Relaxed point defects in ScSb3Te6 (R-3m)

Each is one defect in a periodic cell, named by the atoms that it adds and removes. Nearby atoms may have rearranged, and its site needn't be the most stable one. Unless it was free, the lattice is the bulk crystal's, which may come from another functional.

C in place of one Te atom (CSb18Sc6Te35, charge -1, atomic moments summing to 0.6 μB), loosely relaxed in r2SCAN+rVV10:
60
Lattice="-4.2428 -2.4496 -10.3865 8.4855 4.8991 -10.3865 12.7283 -7.3487 0" pbc="T T T"
Sc 8.469 0.002 -18.974
Sb 14.834 -3.671 -18.732
Te 8.472 -2.324 -17.181
Te 2.028 1.17 -17.152
Te 6.457 1.186 -17.179
Te 12.705 -2.451 -17.025
Te 8.506 -4.903 -14.114
Te 6.476 -1.077 -14.053
Te 12.832 -5.074 -13.979
Te 10.512 -1.169 -13.973
Te 15.024 -1.208 -14.041
Te 2.029 -1.069 -13.978
Te 8.412 2.289 -13.991
C 16.994 -4.884 -13.381
Sb 15.203 -3.863 -12.602
Sb 18.765 -3.859 -12.627
Sb 4.263 0.402 -12.619
Sb 6.354 -3.603 -12.463
Sb 12.781 -0.043 -12.461
Sb 8.439 -7.391 -12.427
Sb 10.713 -3.674 -12.413
Sb 2.171 -3.595 -12.399
Sc -0.004 -0.009 -12.169
Sc 8.48 -0.012 -12.176
Te 2.112 -6.098 -10.397
Te 6.349 -6.098 -10.409
Te 10.579 -6.135 -10.406
Te -0.022 -2.474 -10.4
Te 8.511 -2.469 -10.412
Te 12.781 -2.481 -10.393
Te 21.146 -2.484 -10.383
Te 4.247 -2.399 -10.385
Te 6.394 1.196 -10.351
Te 10.622 1.199 -10.404
Te 16.965 -2.421 -10.346
Te 2.108 1.211 -10.339
Sc 8.481 -4.911 -8.597
Sc 4.264 2.457 -8.591
Sb 12.73 -4.916 -8.36
Sb 4.236 -4.836 -8.374
Sb -2.197 -1.271 -8.433
Sb 10.658 -1.27 -8.381
Sb 2.113 -1.221 -8.36
Sb 6.37 -1.234 -8.374
Sb 14.847 -1.234 -8.36
Sb 8.484 2.432 -8.349
Te 8.497 -7.239 -6.802
Te 1.998 -3.74 -6.764
Te 6.476 -3.747 -6.794
Te 10.487 -3.748 -6.769
Te 14.956 -3.747 -6.812
Te 4.247 0.117 -6.821
Te -0.033 -0.02 -6.662
Te 8.487 -0.028 -6.646
Te 4.247 -2.431 -3.728
Te 10.424 -6.106 -3.603
Te 8.483 -2.571 -3.579
Te 2.223 1.276 -3.595
Sb 2.054 -1.243 -2.029
Sc 8.465 -4.904 -1.78

Fe in place of one Sb atom (FeSb17Sc6Te36, charge -1, atomic moments summing to 3.7 μB), relaxed in r2SCAN+rVV10:
60
Lattice="-4.2428 -2.4496 -10.3865 8.4855 4.8991 -10.3865 12.7283 -7.3487 0" pbc="T T T"
Sc 8.485 -0.005 -19.026
Sb 14.871 -3.653 -18.751
Te 14.737 -6.185 -17.179
Te 8.479 -2.309 -17.215
Te 6.492 1.13 -17.195
Te 12.723 -2.44 -17.051
Te 4.264 2.452 -14.15
Te 12.704 -5.03 -13.979
Te 10.47 -1.169 -13.985
Te 2.005 -1.146 -13.984
Te 14.975 -1.136 -14.015
Te 8.474 2.281 -13.974
Te 8.285 -4.784 -13.862
Te 6.463 -1.342 -13.857
Sb 14.838 -3.654 -12.454
Sb 4.273 -0.032 -12.451
Sb 12.716 -0.002 -12.455
Sb 8.473 -7.34 -12.432
Sb 2.198 -3.655 -12.44
Sb 10.587 -3.667 -12.408
Sb 19.104 -3.661 -12.428
Fe 6.319 -3.652 -12.312
Sc 12.72 -7.35 -12.171
Sc 8.428 -0.055 -12.176
Te 4.38 -2.522 -10.486
Te 6.364 -6.056 -10.408
Te 10.617 -6.131 -10.385
Te 14.842 -6.113 -10.401
Te 0.004 -2.453 -10.401
Te 8.417 -2.5 -10.407
Te 12.736 -2.44 -10.39
Te 16.978 -2.431 -10.412
Te 6.354 1.227 -10.391
Te 10.595 1.209 -10.415
Te 8.488 4.871 -10.378
Sc 8.492 -4.894 -8.627
Sc 16.969 -4.871 -8.625
Sb 4.258 -4.879 -8.369
Sb 12.742 -4.89 -8.361
Sb -2.128 -1.271 -8.384
Sb 10.603 -1.268 -8.364
Sb 2.15 -1.247 -8.376
Sb 6.36 -1.239 -8.364
Sb 14.822 -1.23 -8.384
Sb 8.483 2.455 -8.36
Te 8.508 -7.21 -6.822
Te 2.003 -3.737 -6.805
Te 6.493 -3.743 -6.804
Te 10.496 -3.749 -6.771
Te 14.971 -3.72 -6.805
Te 4.24 0.152 -6.834
Te 0.016 -0.023 -6.673
Te 8.478 -0.032 -6.644
Te 4.269 -2.441 -3.767
Te 10.488 -6.044 -3.594
Te 14.955 -6.035 -3.62
Te 8.65 -2.471 -3.448
Sb 2.115 -1.233 -2.067
Sc 8.491 -4.846 -1.798
Te 6.363 -3.67 -0.019

Fe in place of one Sb atom (FeSb17Sc6Te36, charge +1, atomic moments summing to 3.7 μB), relaxed in r2SCAN+rVV10:
60
Lattice="-4.2428 -2.4496 -10.3865 8.4855 4.8991 -10.3865 12.7283 -7.3487 0" pbc="T T T"
Sc 8.482 -0.015 -19.03
Sb 14.883 -3.665 -18.758
Te 14.726 -6.175 -17.188
Te 8.479 -2.331 -17.212
Te 6.481 1.118 -17.197
Te 12.731 -2.436 -17.047
Te 4.252 2.44 -14.155
Te 12.715 -5.022 -13.985
Te 10.488 -1.168 -13.999
Te 2.007 -1.14 -13.994
Te 14.989 -1.13 -14.015
Te 8.486 2.293 -13.988
Te 6.464 -1.323 -13.869
Te 8.25 -4.757 -13.821
Sb 2.184 -3.655 -12.468
Sb 14.85 -3.664 -12.465
Sb 4.264 -0.03 -12.458
Sb 12.721 0.024 -12.494
Sb 6.375 3.667 -12.452
Sb 8.462 -7.354 -12.4
Sb 10.624 -3.651 -12.401
Fe 6.321 -3.58 -12.254
Sc 12.718 -7.346 -12.164
Sc 8.45 -0.038 -12.169
Te 4.404 -2.552 -10.558
Te 6.36 -6.066 -10.389
Te 10.61 -6.13 -10.388
Te 14.848 -6.122 -10.408
Te 0.015 -2.459 -10.402
Te 8.417 -2.503 -10.429
Te 12.74 -2.434 -10.39
Te 16.979 -2.434 -10.413
Te 6.353 1.21 -10.396
Te 10.594 1.209 -10.417
Te 8.482 4.866 -10.389
Sc 8.497 -4.9 -8.625
Sc 16.962 -4.882 -8.641
Sb 12.728 -4.871 -8.388
Sb -2.135 -1.296 -8.386
Sb 10.613 -1.264 -8.36
Sb 14.84 -1.234 -8.383
Sb 8.482 2.426 -8.358
Sb 4.248 -4.898 -8.347
Sb 2.112 -1.223 -8.31
Sb 6.349 -1.247 -8.342
Te 8.507 -7.227 -6.812
Te 2 -3.752 -6.78
Te 6.474 -3.755 -6.794
Te 10.5 -3.751 -6.781
Te 14.957 -3.72 -6.822
Te 4.243 0.154 -6.814
Te 0.006 -0.019 -6.674
Te 8.457 -0.046 -6.649
Te 4.253 -2.424 -3.791
Te 10.493 -6.051 -3.585
Te 14.949 -6.031 -3.606
Te 8.706 -2.445 -3.432
Sb 2.115 -1.217 -2.072
Sc 8.5 -4.845 -1.777
Te 6.36 -3.669 -0.019

Fe in place of one Sb atom (FeSb17Sc6Te36, charge +3, atomic moments summing to 3.7 μB), loosely relaxed in r2SCAN+rVV10:
60
Lattice="-4.2428 -2.4496 -10.3865 8.4855 4.8991 -10.3865 12.7283 -7.3487 0" pbc="T T T"
Sc 8.46 -0.028 -19.054
Sb 14.875 -3.662 -18.741
Te 14.724 -6.174 -17.199
Te 8.454 -2.357 -17.231
Te 6.454 1.11 -17.208
Te 12.744 -2.444 -17.033
Te 4.267 2.42 -14.162
Te 12.72 -4.993 -14.004
Te 2.018 -1.142 -14.012
Te 10.517 -1.146 -14.011
Te 15.001 -1.138 -14.023
Te 8.498 2.323 -14.004
Te 8.223 -4.723 -13.759
Te 6.453 -1.343 -13.833
Sb 2.187 -3.655 -12.493
Sb 14.873 -3.675 -12.473
Sb 4.267 -0.027 -12.456
Sb 12.754 0.032 -12.508
Sb 6.389 3.683 -12.464
Sb 8.46 -7.343 -12.4
Sb 10.659 -3.619 -12.418
Sc 12.711 -7.33 -12.165
Fe 6.354 -3.594 -12.17
Sc 8.446 -0.03 -12.173
Te 4.384 -2.557 -10.546
Te 10.606 -6.121 -10.391
Te 14.834 -6.122 -10.41
Te 6.356 -6.042 -10.387
Te 0.013 -2.453 -10.413
Te 8.388 -2.504 -10.43
Te 12.756 -2.435 -10.398
Te 16.993 -2.443 -10.416
Te 6.332 1.193 -10.401
Te 10.59 1.2 -10.433
Te 8.492 4.859 -10.412
Sc 16.942 -4.887 -8.65
Sc 8.502 -4.908 -8.618
Sb 12.714 -4.88 -8.39
Sb -2.134 -1.294 -8.376
Sb 10.6 -1.276 -8.38
Sb 14.86 -1.238 -8.373
Sb 8.467 2.414 -8.376
Sb 4.247 -4.904 -8.325
Sb 6.334 -1.261 -8.315
Sb 2.112 -1.221 -8.325
Te 8.509 -7.251 -6.789
Te 6.468 -3.771 -6.769
Te 1.987 -3.749 -6.798
Te 10.506 -3.744 -6.78
Te 14.947 -3.728 -6.819
Te 4.227 0.126 -6.79
Te -0.003 -0.023 -6.682
Te 8.448 -0.047 -6.663
Te 4.273 -2.419 -3.794
Te 10.501 -6.043 -3.596
Te 14.934 -6.031 -3.602
Te 8.74 -2.42 -3.409
Sb 2.109 -1.203 -2.064
Sc 8.511 -4.839 -1.768
Te 6.365 -3.662 -0.029

Fe in place of one Sb atom (FeSb17Sc6Te36, charge -3, atomic moments summing to 3.6 μB), relaxed in r2SCAN+rVV10:
60
Lattice="-4.2428 -2.4496 -10.3865 8.4855 4.8991 -10.3865 12.7283 -7.3487 0" pbc="T T T"
Sc 8.489 -0.002 -19.002
Sb 14.863 -3.636 -18.766
Te 14.732 -6.172 -17.172
Te 8.451 -2.28 -17.211
Te 6.496 1.101 -17.194
Te 12.726 -2.444 -17.044
Te 16.996 -4.864 -14.148
Te 12.73 -5.06 -13.973
Te 14.972 -1.165 -13.996
Te 1.998 -1.116 -13.988
Te 10.456 -1.139 -13.981
Te 8.504 2.256 -13.958
Te 8.295 -4.774 -13.89
Te 6.459 -1.325 -13.883
Sb 2.226 -3.667 -12.488
Sb 10.59 -3.665 -12.468
Sb 19.131 -3.642 -12.453
Sb 4.29 -0.01 -12.483
Sb 8.497 -7.323 -12.441
Sb 14.837 -3.653 -12.433
Fe 6.349 -3.643 -12.365
Sb 12.721 -0.001 -12.444
Sc 8.415 -0.068 -12.178
Sc 0 -0.004 -12.175
Te 4.38 -2.514 -10.502
Te 6.37 -6.083 -10.39
Te 10.626 -6.132 -10.38
Te 14.846 -6.116 -10.397
Te 8.436 -2.488 -10.385
Te -0.005 -2.449 -10.393
Te 12.734 -2.446 -10.371
Te 16.978 -2.434 -10.405
Te 6.353 1.225 -10.391
Te 10.597 1.21 -10.408
Te 8.491 4.878 -10.367
Sc 8.491 -4.894 -8.626
Sc 16.969 -4.879 -8.612
Sb 4.27 -4.898 -8.373
Sb 2.158 -1.258 -8.405
Sb 10.568 -1.276 -8.371
Sb 14.773 -1.227 -8.357
Sb 12.75 -4.912 -8.344
Sb -2.145 -1.275 -8.338
Sb 6.325 -1.272 -8.337
Sb 8.461 2.452 -8.35
Te 8.479 -7.172 -6.814
Te 6.502 -3.78 -6.805
Te 2.019 -3.723 -6.808
Te 10.494 -3.746 -6.777
Te 14.986 -3.749 -6.809
Te 4.205 0.167 -6.828
Te 0.024 -0.042 -6.667
Te 8.467 -0.039 -6.643
Te 4.255 -2.446 -3.769
Te 14.961 -6.058 -3.613
Te 10.479 -5.989 -3.588
Te 8.654 -2.502 -3.475
Sb 2.127 -1.243 -2.06
Sc 8.491 -4.818 -1.803
Te 6.357 -3.663 -0.013

Fe in place of one Sb atom (FeSb17Sc6Te36, charge -2, atomic moments summing to 3.1 μB), loosely relaxed in r2SCAN+rVV10:
60
Lattice="-4.2428 -2.4496 -10.3865 8.4855 4.8991 -10.3865 12.7283 -7.3487 0" pbc="T T T"
Sc 8.486 -0.003 -19.016
Sb 14.868 -3.646 -18.76
Te 14.736 -6.186 -17.172
Te 8.458 -2.296 -17.214
Te 6.492 1.114 -17.202
Te 12.724 -2.444 -17.048
Te 16.989 -4.871 -14.153
Te 12.727 -5.049 -13.972
Te 14.974 -1.153 -13.995
Te 1.997 -1.12 -13.993
Te 10.462 -1.146 -13.982
Te 8.505 2.272 -13.965
Te 8.298 -4.79 -13.908
Te 6.451 -1.289 -13.894
Sb 2.227 -3.654 -12.472
Sb 10.585 -3.669 -12.451
Sb 4.274 -0.01 -12.48
Sb 8.478 -7.334 -12.423
Sb 14.841 -3.656 -12.438
Sb 12.716 0.003 -12.448
Sb 6.393 3.691 -12.445
Fe 6.353 -3.598 -12.341
Sc 8.417 -0.063 -12.181
Sc 0 -0.003 -12.172
Te 4.383 -2.511 -10.501
Te 6.366 -6.097 -10.376
Te 10.624 -6.131 -10.384
Te 14.843 -6.118 -10.395
Te 0.002 -2.452 -10.396
Te 8.418 -2.495 -10.403
Te 12.731 -2.447 -10.381
Te 16.978 -2.439 -10.404
Te 6.354 1.219 -10.392
Te 10.599 1.215 -10.411
Te 8.491 4.869 -10.371
Sc 8.487 -4.899 -8.624
Sc 16.973 -4.885 -8.616
Sb 4.263 -4.899 -8.368
Sb 12.749 -4.901 -8.352
Sb -2.144 -1.277 -8.362
Sb 10.595 -1.26 -8.36
Sb 2.141 -1.246 -8.378
Sb 14.795 -1.234 -8.371
Sb 6.339 -1.264 -8.335
Sb 8.466 2.447 -8.35
Te 8.49 -7.188 -6.818
Te 6.489 -3.772 -6.803
Te 2.015 -3.733 -6.804
Te 10.498 -3.744 -6.782
Te 14.978 -3.744 -6.81
Te 4.215 0.16 -6.827
Te 0.018 -0.035 -6.668
Te 8.465 -0.045 -6.641
Te 4.266 -2.444 -3.768
Te 10.481 -6.015 -3.579
Te 14.952 -6.043 -3.612
Te 8.67 -2.496 -3.47
Sb 2.124 -1.236 -2.065
Sc 8.493 -4.829 -1.792
Te 6.36 -3.669 -0.013

Fe in place of one Sb atom (FeSb17Sc6Te36, atomic moments summing to 4.4 μB), loosely relaxed in r2SCAN+rVV10:
60
Lattice="-4.2428 -2.4496 -10.3865 8.4855 4.8991 -10.3865 12.7283 -7.3487 0" pbc="T T T"
Sc 8.488 -0.013 -19.025
Sb 14.88 -3.663 -18.761
Te 14.734 -6.185 -17.178
Te 8.474 -2.32 -17.21
Te 6.491 1.125 -17.197
Te 12.722 -2.436 -17.051
Te 4.256 2.456 -14.156
Te 12.703 -5.024 -13.982
Te 10.474 -1.169 -13.984
Te 1.999 -1.138 -13.994
Te 14.977 -1.133 -14.016
Te 8.479 2.285 -13.985
Te 6.462 -1.325 -13.863
Te 8.244 -4.764 -13.839
Sb 14.839 -3.652 -12.462
Sb 2.173 -3.647 -12.454
Sb 4.249 -0.014 -12.456
Sb 12.716 0.002 -12.461
Sb 8.459 -7.361 -12.4
Sb 10.601 -3.661 -12.397
Sb 6.378 3.679 -12.435
Fe 6.302 -3.583 -12.311
Sc 12.72 -7.346 -12.167
Sc 8.454 -0.037 -12.166
Te 4.411 -2.537 -10.545
Te 6.363 -6.078 -10.392
Te 10.616 -6.134 -10.382
Te 14.848 -6.118 -10.405
Te 0.013 -2.46 -10.406
Te 8.407 -2.511 -10.434
Te 12.729 -2.444 -10.397
Te 16.979 -2.436 -10.411
Te 6.356 1.224 -10.397
Te 10.595 1.21 -10.413
Te 8.491 4.871 -10.386
Sc 8.501 -4.905 -8.625
Sc 16.973 -4.877 -8.628
Sb 4.251 -4.902 -8.358
Sb 12.74 -4.879 -8.363
Sb -2.128 -1.274 -8.38
Sb 10.616 -1.259 -8.366
Sb 6.36 -1.247 -8.358
Sb 14.83 -1.235 -8.384
Sb 8.479 2.442 -8.351
Sb 2.13 -1.23 -8.343
Te 8.514 -7.218 -6.818
Te 2.005 -3.744 -6.798
Te 6.491 -3.749 -6.807
Te 10.503 -3.747 -6.776
Te 14.971 -3.721 -6.805
Te 4.252 0.141 -6.828
Te 0.026 -0.021 -6.668
Te 8.467 -0.038 -6.648
Te 4.265 -2.438 -3.776
Te 10.491 -6.046 -3.59
Te 14.951 -6.035 -3.605
Te 8.678 -2.456 -3.437
Sb 2.114 -1.23 -2.073
Sc 8.49 -4.86 -1.788
Te 6.362 -3.672 -0.021

Fe in place of one Sb atom (FeSb17Sc6Te36, charge +2, atomic moments summing to 3.1 μB), loosely relaxed in r2SCAN+rVV10:
60
Lattice="-4.2428 -2.4496 -10.3865 8.4855 4.8991 -10.3865 12.7283 -7.3487 0" pbc="T T T"
Sc 8.486 -0.016 -19.037
Sb 14.877 -3.661 -18.724
Te 14.727 -6.167 -17.203
Te 8.483 -2.322 -17.201
Te 6.462 1.106 -17.209
Te 12.731 -2.432 -17.035
Te 4.256 2.429 -14.158
Te 12.711 -5.009 -13.999
Te 10.492 -1.152 -13.996
Te 2.013 -1.133 -14.008
Te 14.997 -1.12 -14.03
Te 8.485 2.293 -13.981
Te 8.188 -4.742 -13.815
Te 6.469 -1.376 -13.818
Sb 2.179 -3.656 -12.494
Sb 14.846 -3.656 -12.472
Sb 4.256 -0.028 -12.457
Sb 12.743 0.023 -12.505
Sb 6.375 3.664 -12.463
Sb 8.45 -7.353 -12.422
Sb 10.619 -3.645 -12.421
Sc 12.71 -7.339 -12.176
Fe 6.332 -3.621 -12.154
Sc 8.461 -0.036 -12.156
Te 4.39 -2.537 -10.546
Te 10.599 -6.137 -10.393
Te 14.848 -6.122 -10.423
Te 6.361 -6.034 -10.407
Te 0.028 -2.458 -10.416
Te 8.422 -2.5 -10.408
Te 12.729 -2.445 -10.402
Te 16.979 -2.431 -10.418
Te 6.337 1.205 -10.397
Te 10.597 1.204 -10.417
Te 8.482 4.874 -10.402
Sc 8.512 -4.904 -8.614
Sc 16.946 -4.874 -8.646
Sb 12.721 -4.87 -8.397
Sb -2.135 -1.295 -8.39
Sb 14.843 -1.238 -8.39
Sb 8.483 2.437 -8.398
Sb 4.252 -4.899 -8.328
Sb 6.345 -1.253 -8.327
Sb 10.634 -1.26 -8.337
Sb 2.119 -1.225 -8.319
Te 8.527 -7.241 -6.791
Te 6.493 -3.757 -6.776
Te 10.518 -3.757 -6.768
Te 2 -3.746 -6.784
Te 14.939 -3.726 -6.821
Te 4.235 0.15 -6.806
Te 0.012 -0.03 -6.684
Te 8.46 -0.03 -6.661
Te 4.257 -2.42 -3.788
Te 10.492 -6.066 -3.605
Te 14.935 -6.034 -3.608
Te 8.724 -2.453 -3.446
Sb 2.109 -1.212 -2.055
Sc 8.503 -4.849 -1.784
Te 6.372 -3.662 -0.024

Co in place of one Sb atom (CoSb17Sc6Te36), relaxed in r2SCAN+rVV10:
60
Lattice="-4.2428 -2.4496 -10.3865 8.4855 4.8991 -10.3865 12.7283 -7.3487 0" pbc="T T T"
Sc 8.486 -0.008 -19.039
Sb 14.876 -3.669 -18.719
Te 14.741 -6.156 -17.208
Te 8.459 -2.34 -17.232
Te 6.485 1.121 -17.218
Te 12.72 -2.439 -17.05
Te 4.266 2.433 -14.166
Te 12.689 -5.03 -13.997
Te 2.014 -1.155 -13.979
Te 10.472 -1.16 -13.993
Te 14.999 -1.124 -14.032
Te 8.467 2.266 -13.992
Te 8.117 -4.687 -13.746
Te 6.447 -1.573 -13.66
Sb 14.847 -3.67 -12.483
Sb 12.736 0.019 -12.516
Sb 6.367 3.665 -12.475
Sb 8.453 -7.343 -12.422
Sb 2.199 -3.655 -12.427
Sb 10.588 -3.654 -12.413
Sb 4.257 -0.05 -12.42
Sc 12.716 -7.349 -12.188
Sc 8.447 -0.05 -12.161
Co 6.382 -3.68 -12.062
Te 4.46 -2.573 -10.578
Te 6.37 -5.945 -10.484
Te 8.322 -2.56 -10.497
Te 10.61 -6.133 -10.398
Te 14.845 -6.12 -10.413
Te 0.009 -2.46 -10.41
Te 12.729 -2.443 -10.399
Te 16.971 -2.431 -10.43
Te 6.351 1.232 -10.393
Te 10.601 1.21 -10.434
Te 8.481 4.879 -10.399
Sc 8.491 -4.895 -8.638
Sc 16.95 -4.866 -8.643
Sb 12.736 -4.862 -8.406
Sb -2.14 -1.278 -8.407
Sb 6.346 -1.227 -8.377
Sb 14.839 -1.245 -8.414
Sb 8.501 2.441 -8.399
Sb 4.254 -4.881 -8.35
Sb 10.621 -1.255 -8.335
Sb 2.102 -1.21 -8.316
Te 8.518 -7.21 -6.818
Te 2.004 -3.741 -6.796
Te 6.502 -3.727 -6.813
Te 10.517 -3.749 -6.789
Te 14.95 -3.718 -6.82
Te 4.242 0.159 -6.831
Te 0.008 -0.021 -6.682
Te 8.47 -0.021 -6.663
Te 4.282 -2.435 -3.794
Te 10.483 -6.048 -3.597
Te 14.946 -6.025 -3.624
Te 8.837 -2.35 -3.28
Sb 2.116 -1.225 -2.082
Sc 8.496 -4.842 -1.789
Te 6.365 -3.672 -0.016

Co in place of one Sb atom (CoSb17Sc6Te36, charge +2), loosely relaxed in r2SCAN+rVV10:
60
Lattice="-4.2428 -2.4496 -10.3865 8.4855 4.8991 -10.3865 12.7283 -7.3487 0" pbc="T T T"
Sc 8.471 -0.036 -19.078
Sb 14.886 -3.679 -18.712
Te 8.428 -2.384 -17.279
Te 14.747 -6.162 -17.2
Te 6.488 1.105 -17.226
Te 12.733 -2.459 -17.052
Te 4.299 2.381 -14.18
Te 12.697 -5.006 -14.016
Te 10.511 -1.153 -14.007
Te 2.003 -1.139 -13.989
Te 15.023 -1.131 -14.043
Te 8.502 2.273 -14.016
Te 8 -4.637 -13.674
Te 6.445 -1.586 -13.632
Sb 14.888 -3.692 -12.506
Sb 2.194 -3.618 -12.463
Sb 12.767 0.029 -12.536
Sb 6.397 3.659 -12.498
Sb 8.442 -7.332 -12.405
Sb 10.649 -3.61 -12.397
Sb 4.261 -0.044 -12.401
Sc 12.697 -7.32 -12.184
Sc 8.452 -0.048 -12.16
Co 6.316 -3.636 -11.971
Te 6.353 -5.928 -10.45
Te 4.421 -2.59 -10.532
Te 8.272 -2.566 -10.489
Te 10.596 1.206 -10.462
Te 10.602 -6.108 -10.404
Te 14.837 -6.129 -10.399
Te 0.041 -2.464 -10.438
Te 12.749 -2.437 -10.433
Te 16.997 -2.45 -10.439
Te 6.345 1.209 -10.389
Te 8.498 4.87 -10.409
Sc 8.493 -4.903 -8.63
Sc 16.953 -4.872 -8.647
Sb 12.721 -4.871 -8.4
Sb -2.124 -1.291 -8.392
Sb 10.589 -1.293 -8.373
Sb 14.863 -1.243 -8.431
Sb 8.498 2.435 -8.413
Sb 4.251 -4.877 -8.333
Sb 2.091 -1.186 -8.259
Sb 6.328 -1.225 -8.324
Te 8.524 -7.247 -6.796
Te 1.988 -3.771 -6.794
Te 6.484 -3.75 -6.785
Te 10.509 -3.747 -6.783
Te 14.954 -3.708 -6.829
Te 4.227 0.173 -6.779
Te 12.708 -7.348 -6.651
Te 8.469 -0.038 -6.656
Te 4.313 -2.399 -3.8
Te 10.507 -6.053 -3.607
Te 14.929 -6.002 -3.626
Te 8.923 -2.348 -3.252
Sb 2.106 -1.196 -2.086
Sc 8.529 -4.878 -1.771
Te 6.384 -3.672 -0.036

Co in place of one Sb atom (CoSb17Sc6Te36, charge +4), loosely relaxed in r2SCAN+rVV10:
60
Lattice="-4.2428 -2.4496 -10.3865 8.4855 4.8991 -10.3865 12.7283 -7.3487 0" pbc="T T T"
Sc 8.488 -0.055 -19.087
Sb 14.899 -3.673 -18.728
Te 14.763 -6.145 -17.204
Te 8.445 -2.362 -17.247
Te 6.504 1.102 -17.232
Te 12.732 -2.477 -17.056
Te 15.039 -1.117 -14.063
Te 4.287 2.337 -14.123
Te 12.713 -4.965 -14.01
Te 2.009 -1.073 -13.996
Te 10.51 -1.146 -14.032
Te 8.487 2.246 -14.047
Te 7.777 -4.576 -13.659
Te 6.461 -1.627 -13.559
Sb 12.778 0.061 -12.569
Sb 14.889 -3.651 -12.501
Sb 2.098 -3.555 -12.491
Sb 6.418 3.609 -12.487
Sb 8.404 -7.382 -12.377
Sb 10.7 -3.544 -12.414
Sb 4.223 -0.05 -12.341
Sc 12.669 -7.283 -12.19
Sc 8.49 -0.019 -12.141
Co 6.315 -3.604 -11.833
Te 4.389 -2.588 -10.479
Te 8.283 -2.563 -10.462
Te 0.057 -2.476 -10.501
Te 12.703 -2.454 -10.504
Te 10.608 1.224 -10.472
Te 10.583 -6.107 -10.405
Te 14.84 -6.118 -10.426
Te 6.351 -5.948 -10.412
Te 17.002 -2.447 -10.437
Te 6.366 1.23 -10.399
Sc 16.965 -4.864 -8.653
Sc 8.485 -4.908 -8.632
Sb 12.698 -4.852 -8.394
Sb -2.114 -1.285 -8.38
Sb 14.873 -1.231 -8.401
Sb 8.505 2.401 -8.364
Sb 4.218 -4.892 -8.322
Sb 6.319 -1.276 -8.312
Sb 10.587 -1.283 -8.316
Sb 2.148 -1.222 -8.292
Te 8.548 -7.264 -6.795
Te 1.985 -3.764 -6.785
Te 6.464 -3.76 -6.777
Te 10.494 -3.747 -6.769
Te 14.951 -3.708 -6.841
Te 4.227 0.164 -6.78
Te 0.043 -0.016 -6.708
Te 8.457 -0.044 -6.628
Te 4.295 -2.382 -3.835
Te 10.552 -6.105 -3.614
Te 14.891 -5.994 -3.615
Te 9.025 -2.359 -3.214
Sb 2.093 -1.222 -2.13
Sc 8.544 -4.92 -1.776
Te 6.38 -3.686 -0.073
Te 0.031 -0.001 -0.064

Co in place of one Sb atom (CoSb17Sc6Te36, charge -2, atomic moments summing to 1.9 μB), loosely relaxed in r2SCAN+rVV10:
60
Lattice="-4.2428 -2.4496 -10.3865 8.4855 4.8991 -10.3865 12.7283 -7.3487 0" pbc="T T T"
Sc 8.483 0 -19.021
Sb 14.876 -3.617 -18.78
Te 14.725 -6.177 -17.186
Te 8.468 -2.312 -17.237
Te 6.491 1.136 -17.202
Te 12.734 -2.442 -17.06
Te 16.99 -4.876 -14.136
Te 12.706 -5.042 -13.974
Te 2.016 -1.16 -13.966
Te 10.462 -1.173 -13.975
Te 14.984 -1.15 -13.998
Te 8.482 2.282 -13.955
Te 6.435 -1.356 -13.864
Te 8.249 -4.76 -13.829
Sb 4.303 -0.042 -12.465
Sb 12.716 -0.004 -12.455
Sb 8.478 -7.315 -12.443
Sb 2.219 -3.685 -12.444
Sb 10.567 -3.686 -12.428
Sb 14.835 -3.661 -12.449
Sb 19.107 -3.654 -12.423
Co 6.375 -3.665 -12.278
Sc 8.387 -0.085 -12.186
Sc -0.004 -0.005 -12.168
Te 4.4 -2.531 -10.507
Te 6.371 -6.059 -10.396
Te 10.621 -6.134 -10.379
Te 14.842 -6.115 -10.397
Te -0.005 -2.452 -10.394
Te 8.414 -2.503 -10.405
Te 12.734 -2.44 -10.373
Te 16.975 -2.435 -10.408
Te 6.353 1.229 -10.382
Te 10.591 1.215 -10.417
Te 8.492 4.869 -10.372
Sc 8.482 -4.886 -8.629
Sc 16.965 -4.877 -8.616
Sb 4.272 -4.886 -8.376
Sb 12.749 -4.898 -8.355
Sb -2.119 -1.269 -8.386
Sb 2.181 -1.266 -8.416
Sb 10.569 -1.278 -8.374
Sb 6.361 -1.247 -8.377
Sb 14.806 -1.227 -8.392
Sb 8.469 2.457 -8.346
Te 8.504 -7.197 -6.828
Te 2.009 -3.73 -6.811
Te 6.486 -3.738 -6.806
Te 10.491 -3.748 -6.781
Te 14.97 -3.714 -6.81
Te 4.23 0.134 -6.838
Te 0.027 -0.034 -6.693
Te 8.474 -0.036 -6.645
Te 4.254 -2.448 -3.762
Te 10.483 -6.028 -3.582
Te 14.967 -6.033 -3.62
Te 8.672 -2.434 -3.426
Sb 2.117 -1.231 -2.072
Sc 8.495 -4.796 -1.805
Te 6.358 -3.669 -0.008
